Computed properties of CaGeO (P4/nmm)

This crystal was built from CaGeN (P4/nmm; itself a constructed crystal) by replacing N by O.

Method
The geometry is from r2SCAN (our DFT code, 500 eV cutoff) under symmetry constraints. Values from PBEsol (our DFT code) follow a separate relaxation.

Computing times, on virtual CPUs of a shared AMD EPYC server
Method | k-points | One run
r2SCAN (our DFT code) | 10×10×5 | 39 s on 1 CPU
PBEsol (our DFT code) | 10×10×5 | 20 s on 1 CPU
SCAN (VASP) | 10×10×5 | not given
HSE06 (our DFT code) | 8×8×4 | 52 s on 2 CPUs
HISS (our DFT code) | 8×8×4 | 68 s on 2 CPUs
One run is the wall time to compute the 6-atom cell from scratch, at fixed geometry with those k-points, plus any analysis of its bands, orbitals and charges, which differs between methods.

The cell's proportions changed by 31% as it relaxed. A machine-learned potential finds that this structure, once disturbed, distorts and gains at least 51 meV per atom. The plasma energy is the unscreened one, from the bands' slopes on the Fermi surface, which was sampled on a fine grid of its own, and not on the k-mesh. It is not the plasmon's energy, which is shifted by transitions between bands. Among metals that have been measured, Drude fits to optical data mostly come within 10% of such values for simple and noble metals. They are up to about 40% lower for transition metals and their compounds, and lower still for strongly correlated ones. The mean over directions is a root mean square, and can be far from the value in any one direction: here the values in the basal plane and along c differ more than tenfold. In so anisotropic a metal, the value for the direction that conducts least is rough, and can be off twofold or more. The product ρλ of resistivity and mean free path follows from the Fermi surface alone, which was sampled on a fine grid of its own, and not on the k-mesh. It assumes one mean free path λ for all electrons, and gives neither ρ nor λ by itself. The smaller it is, the less resistivity a thin film's or wire's surfaces add. As a guide to real films it is rough: among metals that have been measured, fits to resistivity against thickness match it for some, and are larger for most, at times tenfold. The mean over directions is a harmonic one, and can be far from the value in any one direction: here the values in the basal plane and along c differ more than tenfold.

Structure
{"space_group": "P4/nmm (No. 129, origin choice 1)", "abc_angstrom": [3.349, 3.349, 8.93], "angles": [90, 90, 90], "sites": [["O", "2c", 0, 0.5, 0.1241], ["Ca", "2c", 0.5, 0, 0.1374], ["Ge", "2c", 0, 0.5, 0.4301]]}

Properties
Property | Method and value
Formation energy (eV/atom) | r2SCAN gives −1.765, PBEsol gives −1.743
Volume per atom (Å³) | r2SCAN gives 16.70, PBEsol gives 16.09
Drude plasma energy (mean over directions), in eV | r2SCAN gives 6.54, PBEsol gives 6.51
Resistivity times mean free path, ρλ (mean over directions), in 10⁻¹⁶ Ω m² | r2SCAN gives 13.8, PBEsol gives 13.3

It has no band gap in r2SCAN, and the states at the Fermi level are mainly Ge p. It has none in HSE06 or HISS either. The machine-learned potential MACE-MPA-0 has no result, as it relaxes the crystal to another structure.

Stability
At 0 K, PBEsol finds it unstable, with imaginary vibration at the zone centre (down to 102i cm⁻¹).